Relaxed structures: P63/mmc Li3As(10-10) on P63/mmc BN(0001)

1 cell of Li3As(10-10) on 6 of BN(0001), with [1-210] along [1-100]; the film is strained by −0.2% and −3.1% in the plane and +0.1% along its normal. The learned potential PET-MAD placed the film on the substrate, for up to three pairs of terminations. DFT then relaxed up to 6 Å on each side of the interface, with the rest of the substrate held and the rest of the film rigid, and the same atoms of each slab alone.

The interface (12 As, 36 B, 36 Li and 36 N atoms), relaxed in r2SCAN+rVV10:
120
Lattice="0 4.3341 0 -7.5069 0 0 0 0 56" pbc="T T F"
N -6.239 0.723 7.235
N -3.737 0.723 7.235
N -1.235 0.723 7.235
B -7.49 1.445 7.236
B -4.988 1.445 7.236
B -2.486 1.445 7.236
N -7.49 2.89 7.235
N -4.988 2.89 7.235
N -2.486 2.89 7.235
B -6.239 3.612 7.236
B -3.737 3.612 7.236
B -1.234 3.612 7.236
B -6.265 0.713 10.559
B -3.763 0.713 10.559
B -1.261 0.713 10.559
N -5.014 1.436 10.559
N -2.512 1.436 10.559
N -0.01 1.436 10.559
B -5.014 2.88 10.559
B -2.512 2.88 10.559
B -0.01 2.88 10.559
N -6.266 3.603 10.559
N -3.763 3.603 10.559
N -1.261 3.603 10.559
N -6.256 0.722 13.927
N -3.753 0.722 13.927
N -1.251 0.722 13.927
B -5.005 1.445 13.927
B -2.502 1.445 13.927
B 0 1.445 13.927
N -5.005 2.889 13.927
N -2.502 2.889 13.927
N 0 2.889 13.927
B -6.256 3.612 13.927
B -3.753 3.612 13.927
B -1.251 3.612 13.927
B -6.256 0.722 17.163
B -3.753 0.722 17.163
B -1.251 0.722 17.163
N -5.005 1.445 17.163
N -2.502 1.445 17.163
N 0 1.445 17.163
B -5.005 2.889 17.163
B -2.502 2.889 17.163
B 0 2.889 17.163
N -6.256 3.612 17.163
N -3.753 3.612 17.163
N -1.251 3.612 17.163
N -6.255 0.728 20.489
N -3.753 0.728 20.489
N -1.25 0.728 20.487
B -5.004 1.45 20.486
B -7.506 1.45 20.487
B -2.501 1.45 20.487
N -7.506 2.895 20.486
N -5.004 2.894 20.488
N -2.501 2.895 20.487
B -6.255 3.617 20.488
B -3.753 3.617 20.488
B -1.25 3.617 20.486
B -6.267 0.715 23.816
B -3.752 0.715 23.816
B -1.256 0.72 23.811
N -2.508 1.442 23.803
N -0.005 1.442 23.802
B -5.01 2.896 23.83
B -2.507 2.887 23.799
B -0.005 2.887 23.799
N -6.262 3.61 23.77
N -3.757 3.61 23.771
N -1.256 3.609 23.814
N -5.01 1.442 23.902
Li -5.015 1.413 26.282
As -5.017 3.577 27.534
Li -7.471 3.573 27.614
Li -2.563 3.573 27.616
As -1.264 1.405 28.612
Li -6.251 1.406 28.766
Li -3.783 1.406 28.767
Li -5.017 3.572 30.025
Li -1.262 3.572 29.983
As -5.017 1.405 31.279
Li -2.508 1.405 31.256
Li -0.018 1.405 31.257
Li -6.261 3.572 32.51
Li -3.772 3.572 32.51
As -1.263 3.572 32.51
Li -5.016 1.405 33.767
Li -1.263 1.405 33.767
As -5.016 3.572 35.023
Li -2.507 3.572 35.023
Li -0.018 3.572 35.023
Li -6.261 1.405 36.279
Li -3.772 1.405 36.279
As -1.263 1.405 36.279
Li -5.016 3.572 37.535
Li -1.263 3.572 37.535
As -5.016 1.405 38.791
Li -2.507 1.405 38.791
Li -0.018 1.405 38.791
Li -6.261 3.572 40.047
Li -3.772 3.572 40.047
As -1.263 3.572 40.047
Li -5.016 1.405 41.304
Li -1.263 1.405 41.304
As -5.016 3.572 42.56
Li -2.507 3.572 42.56
Li -0.018 3.572 42.56
Li -6.26 1.406 43.806
Li -3.776 1.404 43.802
As -1.264 1.403 43.776
Li -1.259 3.57 45.017
Li -5.011 3.571 45.058
Li -2.507 1.404 46.275
Li -0.027 1.405 46.272
As -5.019 1.404 46.407
Li -6.325 3.572 47.428
Li -3.717 3.569 47.427
As -1.266 3.572 47.493
Li -1.256 1.403 48.747

The strained slab of P63/mmc Li3As(10-10) alone (12 As and 36 Li atoms), relaxed in r2SCAN+rVV10:
48
Lattice="0 4.3341 0 -7.5069 0 0 0 0 35.84" pbc="T T F"
Li -5.015 1.407 6.69
As -5.017 3.574 7.923
Li -7.471 3.574 8.009
Li -2.563 3.574 8.008
As -1.264 1.408 9.027
Li -6.254 1.407 9.166
Li -3.78 1.407 9.167
Li -5.016 3.574 10.417
Li -1.262 3.575 10.38
Li -2.504 1.408 11.641
Li -0.022 1.408 11.642
As -5.017 1.407 11.664
Li -6.261 3.575 12.895
Li -3.772 3.575 12.895
As -1.263 3.575 12.895
Li -5.016 1.408 14.151
Li -1.263 1.408 14.151
As -5.016 3.575 15.407
Li -2.507 3.575 15.407
Li -0.018 3.575 15.407
Li -6.261 1.408 16.663
Li -3.772 1.408 16.663
As -1.263 1.408 16.663
Li -5.016 3.575 17.92
Li -1.263 3.575 17.92
As -5.016 1.408 19.176
Li -2.507 1.408 19.176
Li -0.018 1.408 19.176
Li -6.261 3.575 20.432
Li -3.772 3.575 20.432
As -1.263 3.575 20.432
Li -5.016 1.408 21.688
Li -1.263 1.408 21.688
As -5.016 3.575 22.944
Li -2.507 3.575 22.944
Li -0.018 3.575 22.944
Li -6.26 1.409 24.19
Li -3.776 1.407 24.187
As -1.264 1.406 24.161
Li -5.011 3.573 25.443
Li -1.259 3.573 25.401
Li -2.507 1.407 26.659
Li -0.026 1.407 26.656
As -5.019 1.407 26.791
Li -6.324 3.574 27.813
Li -3.717 3.571 27.812
As -1.266 3.575 27.878
Li -1.255 1.406 29.131
